Relaxed structures: R-3m Cs2O(0001) on P3121 Te(10-10)

7 cells of Cs2O(0001) on 4 of Te(10-10), with [10-10] along [1-21-3]; the film is strained by +3.8% and −2.1% in the plane and −0.9% along its normal. The learned potential PET-MAD placed the film on the substrate, for up to three pairs of terminations. DFT then relaxed up to 6 Å on each side of the interface, with the rest of the substrate held and the rest of the film rigid, and the same atoms of each slab alone.

The interface (42 Cs, 21 O and 72 Te atoms), relaxed in r2SCAN+rVV10:
135
Lattice="4.4666 5.9503 0 -13.3997 5.9503 0 0 0 53.76" pbc="T T F"
Te -10.651 5.838 6.829
Te -6.185 5.838 6.829
Te -1.718 5.838 6.829
Te 2.749 5.838 6.829
Te -3.398 1.902 7.742
Te 1.069 1.902 7.742
Te -7.864 7.852 7.742
Te -3.398 7.852 7.742
Te -6.116 3.876 8.854
Te -1.65 3.876 8.854
Te 2.817 3.876 8.854
Te -6.116 9.826 8.854
Te -12.827 5.936 10.75
Te -8.361 5.936 10.75
Te -3.894 5.936 10.75
Te 0.573 5.936 10.75
Te -1.185 1.983 11.763
Te -10.118 7.934 11.763
Te -5.651 7.934 11.763
Te -1.185 7.934 11.763
Te -8.341 3.967 12.789
Te -3.874 3.967 12.789
Te 0.592 3.967 12.789
Te -8.341 9.917 12.789
Te -10.574 5.95 14.605
Te -6.107 5.95 14.605
Te -1.641 5.95 14.605
Te 2.826 5.95 14.605
Te -3.418 1.983 15.631
Te 1.048 1.983 15.631
Te -7.885 7.934 15.631
Te -3.418 7.934 15.631
Te -6.107 3.967 16.657
Te -1.641 3.967 16.657
Te 2.826 3.967 16.657
Te -6.107 9.917 16.657
Te -12.807 5.95 18.473
Te -8.341 5.95 18.473
Te -3.874 5.95 18.473
Te 0.592 5.95 18.473
Te -1.185 1.983 19.499
Te -10.118 7.934 19.499
Te -5.651 7.934 19.499
Te -1.185 7.934 19.499
Te -8.341 3.967 20.525
Te -3.874 3.967 20.525
Te 0.592 3.967 20.525
Te -8.341 9.917 20.525
Te -10.574 5.95 22.341
Te -6.107 5.95 22.341
Te -1.641 5.95 22.341
Te 2.826 5.95 22.341
Te -3.418 1.983 23.367
Te 1.048 1.983 23.367
Te -7.885 7.934 23.367
Te -3.418 7.934 23.367
Te -6.099 3.999 24.376
Te -1.625 3.995 24.368
Te 2.833 3.999 24.374
Te -6.096 9.945 24.37
Te -12.777 6.031 26.161
Te -8.329 6.015 26.173
Te -3.834 6.018 26.176
Te 0.614 6.051 26.156
Te -10.179 7.915 27.24
Te -5.725 7.898 27.217
Te -1.221 1.981 27.256
Te -1.244 7.933 27.258
Te -8.357 9.919 28.101
Te -8.445 4.004 28.169
Te -3.928 4.011 28.163
Te 0.506 4.072 28.152
Cs -2.21 5.688 31.345
Cs -2.882 1.394 31.388
Cs -6.133 3.96 31.434
Cs -5.507 8.193 31.434
Cs -9.334 6.509 31.469
Cs 0.944 2.999 31.669
Cs -8.743 10.768 31.731
O -3.767 3.653 32.932
O 0.066 5.378 33.018
O -6.974 6.223 33.025
O -3.143 7.883 33.019
O -6.304 10.475 33.107
O -0.626 1.133 33.254
O -10.17 8.746 33.291
Cs -4.593 5.906 34.416
Cs -0.78 7.635 34.425
Cs -1.498 3.445 34.486
Cs -8.416 4.208 34.464
Cs -7.749 8.434 34.544
Cs 2.315 5.119 34.604
Cs -11.604 6.737 34.632
Cs -0.664 1.082 37.837
Cs -3.854 3.632 37.837
Cs -0.026 5.332 37.837
Cs -7.045 6.183 37.837
Cs -3.216 7.883 37.837
Cs -10.235 8.733 37.837
Cs -6.407 10.433 37.837
O -1.501 3.356 39.337
O -8.52 4.206 39.337
O 2.328 5.056 39.337
O -4.691 5.906 39.337
O -11.71 6.756 39.337
O -0.862 7.606 39.337
O -7.881 8.456 39.337
Cs -2.989 1.37 40.846
Cs 0.84 3.07 40.846
Cs -6.179 3.92 40.846
Cs -2.35 5.62 40.846
Cs -9.369 6.47 40.846
Cs -5.541 8.17 40.846
Cs -8.731 10.721 40.846
Cs -1.578 3.318 44.112
Cs -8.597 4.168 44.112
Cs 2.251 5.018 44.112
Cs -4.768 5.868 44.112
Cs -11.787 6.718 44.112
Cs -0.939 7.568 44.112
Cs -7.958 8.418 44.112
O -3.04 1.361 45.564
O 0.788 3.061 45.564
O -6.231 3.911 45.564
O -2.402 5.611 45.564
O -9.421 6.461 45.564
O -5.593 8.161 45.564
O -8.783 10.711 45.564
Cs -0.71 1.051 47.103
Cs -3.901 3.601 47.103
Cs -0.072 5.301 47.103
Cs -7.091 6.151 47.103
Cs -3.263 7.851 47.103
Cs -10.282 8.701 47.103
Cs -6.453 10.401 47.103

The strained slab of R-3m Cs2O(0001) alone (42 Cs and 21 O atoms), relaxed in r2SCAN+rVV10:
63
Lattice="4.4666 5.9503 0 -13.3997 5.9503 0 0 0 28.8" pbc="T T F"
Cs -2.894 1.409 6.617
Cs 0.927 3.105 6.626
Cs -6.1 3.961 6.617
Cs -2.266 5.66 6.61
Cs -9.284 6.516 6.622
Cs -5.456 8.206 6.618
Cs -8.654 10.763 6.627
O -0.565 1.122 8.136
O -3.753 3.671 8.103
O 0.075 5.372 8.106
O -6.946 6.221 8.123
O -3.115 7.921 8.116
O -10.136 8.774 8.13
O -6.305 10.472 8.106
Cs -1.408 3.395 9.605
Cs -8.427 4.237 9.606
Cs 2.414 5.088 9.615
Cs -4.592 5.934 9.602
Cs -11.612 6.781 9.612
Cs -0.763 7.638 9.597
Cs -7.782 8.492 9.608
Cs -0.646 1.093 12.895
Cs -3.837 3.643 12.895
Cs -0.008 5.343 12.895
Cs -7.027 6.194 12.895
Cs -3.199 7.894 12.895
Cs -10.217 8.744 12.895
Cs -6.389 10.444 12.895
O -1.483 3.367 14.395
O -8.502 4.217 14.395
O 2.346 5.067 14.395
O -4.673 5.917 14.395
O -11.692 6.767 14.395
O -0.845 7.617 14.395
O -7.864 8.467 14.395
Cs -2.971 1.381 15.903
Cs 0.858 3.081 15.903
Cs -6.161 3.931 15.903
Cs -2.333 5.631 15.903
Cs -9.352 6.481 15.903
Cs -5.523 8.181 15.903
Cs -8.714 10.732 15.903
Cs -1.56 3.329 19.17
Cs -8.579 4.179 19.17
Cs 2.269 5.029 19.17
Cs -4.75 5.879 19.17
Cs -11.769 6.729 19.17
Cs -0.922 7.579 19.17
Cs -7.941 8.429 19.17
O -3.023 1.372 20.621
O 0.806 3.072 20.621
O -6.213 3.922 20.621
O -2.385 5.622 20.621
O -9.403 6.472 20.621
O -5.575 8.172 20.621
O -8.765 10.722 20.621
Cs -0.693 1.062 22.161
Cs -3.883 3.612 22.161
Cs -0.055 5.312 22.161
Cs -7.074 6.162 22.161
Cs -3.245 7.862 22.161
Cs -10.264 8.712 22.161
Cs -6.436 10.412 22.161
